Relaxed crystal structures

ScMg2Si2 (P4/mmm), relaxed in r2SCAN:
{"group": "P4/mmm", "cell": {"a": 4.065, "c": 5.754}, "sites": [["Sc", "1a", 0, 0, 0], ["Mg", "2e", 0, 0.5, 0.5], ["Si", "2h", 0.5, 0.5, 0.1947]]}

Mg2RuB2 (P4/mbm), relaxed in r2SCAN:
{"group": "P4/mbm", "cell": {"a": 5.796, "c": 3.496}, "sites": [["Ru", "2a", 0, 0, 0], ["Mg", "4h", 0.1875, 0.6875, 0.5], ["B", "4g", 0.3982, 0.8982, 0]]}

Mg2RuB2 (Immm), relaxed in r2SCAN:
{"group": "Immm", "cell": {"a": 7.903, "b": 4.927, "c": 3.043}, "sites": [["Ru", "2a", 0, 0, 0], ["Mg", "4f", 0.2129, 0.5, 0], ["B", "4h", 0, 0.3252, 0.5]]}

Mg2RhB2 (Cmmm), relaxed in r2SCAN:
{"group": "Cmmm", "cell": {"a": 3.081, "b": 11.121, "c": 3.44}, "sites": [["Rh", "2a", 0, 0, 0], ["Mg", "4j", 0, 0.372, 0.5], ["B", "4i", 0, 0.2181, 0]]}

Mg2RhB2 (Immm), relaxed in r2SCAN:
{"group": "Immm", "cell": {"a": 7.992, "b": 4.943, "c": 3.025}, "sites": [["Rh", "2a", 0, 0, 0], ["Mg", "4f", 0.2154, 0.5, 0], ["B", "4h", 0, 0.3306, 0.5]]}

Mg2AlB2 (P-6m2), relaxed in r2SCAN:
{"group": "P-6m2", "cell": {"a": 3.049, "c": 16.771}, "sites": [["Al", "1a", 0, 0, 0], ["Al", "1b", 0, 0, 0.5], ["B", "2h", "1/3", "2/3", 0.0939], ["B", "2i", "2/3", "1/3", 0.0937], ["Mg", "2g", 0, 0, 0.1996], ["Mg", "2h", "1/3", "2/3", 0.3566]]}

Mg2AlB2 (P-6m2), relaxed in r2SCAN:
{"group": "P-6m2", "cell": {"a": 3.092, "c": 16.214}, "sites": [["Mg", "1a", 0, 0, 0], ["Mg", "1b", 0, 0, 0.5], ["B", "2h", "1/3", "2/3", 0.1071], ["B", "2i", "2/3", "1/3", 0.1068], ["Mg", "2g", 0, 0, 0.2084], ["Al", "2h", "1/3", "2/3", 0.3561]]}

Mg2AlB2 (R-3m), relaxed in r2SCAN:
{"group": "R-3m", "cell": {"a": 3.093, "c": 48.571}, "sites": [["Mg", "3a", 0, 0, 0], ["Mg", "3b", 0, 0, 0.5], ["Mg", "6c", 0, 0, 0.0695], ["Al", "6c", 0, 0, 0.2147], ["B", "6c", 0, 0, 0.369], ["B", "6c", 0, 0, 0.2976]]}

Mg2GaB2 (R-3m), relaxed in r2SCAN:
{"group": "R-3m", "cell": {"a": 3.11, "c": 47.383}, "sites": [["Mg", "3a", 0, 0, 0], ["Mg", "3b", 0, 0, 0.5], ["Mg", "6c", 0, 0, 0.0712], ["Ga", "6c", 0, 0, 0.2138], ["B", "6c", 0, 0, 0.3699], ["B", "6c", 0, 0, 0.2967]]}

Mg2CdB2 (R-3m), relaxed in r2SCAN:
{"group": "R-3m", "cell": {"a": 3.129, "c": 49.824}, "sites": [["Mg", "3a", 0, 0, 0], ["Mg", "3b", 0, 0, 0.5], ["Mg", "6c", 0, 0, 0.0673], ["Cd", "6c", 0, 0, 0.216], ["B", "6c", 0, 0, 0.368], ["B", "6c", 0, 0, 0.2985]]}
